Relaxed structures: P6/mmm YSi2(10-11) on P-6m2 NbN(10-11)

1 cell of YSi2(10-11) on 2 of NbN(10-11), with [1-210] along [11-2-3]; the film is strained by +3.8% and +1.1% in the plane and −1.4% along its normal. The learned potential PET-MAD placed the film on the substrate, for up to three pairs of terminations. DFT then relaxed up to 6 Å on each side of the interface, with the rest of the substrate held and the rest of the film rigid, and the same atoms of each slab alone.

The interface (14 N, 14 Nb, 10 Si and 5 Y atoms), relaxed in r2SCAN+rVV10:
43
Lattice="-1.474 3.8433 0 -4.4221 -3.8433 0 0 0 38.4" pbc="T T F"
N -4.422 -0.96 6.752
N -1.474 -0.96 6.752
Nb -2.941 -2.438 6.998
Nb -1.467 1.405 6.998
N -4.421 -2.997 8.578
N -2.947 0.846 8.578
Nb -4.42 -0.805 8.874
Nb -1.472 -0.805 8.874
N -2.948 -1.306 10.489
N -1.474 2.537 10.489
Nb -4.421 -2.94 10.802
Nb -2.947 0.904 10.802
N -4.422 0.394 12.393
N -1.474 0.394 12.393
Nb -2.948 -1.245 12.71
Nb -1.474 2.599 12.71
N -4.423 -1.749 14.302
N -2.948 2.096 14.296
Nb -4.428 0.453 14.618
Nb -1.47 0.455 14.613
N -2.954 -0.039 16.192
N -1.474 3.812 16.222
Nb -2.945 2.157 16.532
Nb -4.431 -1.693 16.551
N -2.93 -2.144 18.025
N -1.505 1.699 18.086
Nb -2.925 0.001 18.375
Nb -0.031 0.035 18.497
Si -4.195 -0.65 20.523
Y -2.78 2.052 20.961
Si -4.351 -2.95 21.192
Si -1.273 0.406 23.051
Y -4.293 -0.639 23.522
Si -2.793 2.046 23.875
Si -2.841 -2.226 25.635
Y -1.373 0.515 26.069
Si -4.335 -0.594 26.499
Si -1.46 2.696 28.218
Y -2.915 -2.248 28.642
Si -1.524 0.471 29.055
Si -2.803 0.006 31.027
Y -1.363 2.733 31.102
Si -3.005 -2.274 31.74

The strained slab of P6/mmm YSi2(10-11) alone (10 Si and 5 Y atoms), relaxed in r2SCAN+rVV10:
15
Lattice="-1.474 3.8433 0 -4.4221 -3.8433 0 0 0 25.6" pbc="T T F"
Si -4.151 -0.66 7.115
Si -4.437 -2.963 7.771
Y -2.824 2.031 7.766
Si -1.208 0.432 9.792
Y -4.266 -0.691 10.219
Si -2.812 2.033 10.601
Si -2.856 -2.325 12.365
Y -1.388 0.416 12.798
Si -4.35 -0.692 13.229
Si -1.475 2.597 14.948
Y -2.93 -2.346 15.371
Si -1.539 0.373 15.785
Si -2.818 -0.093 17.757
Y -1.378 2.634 17.832
Si -3.02 -2.372 18.47
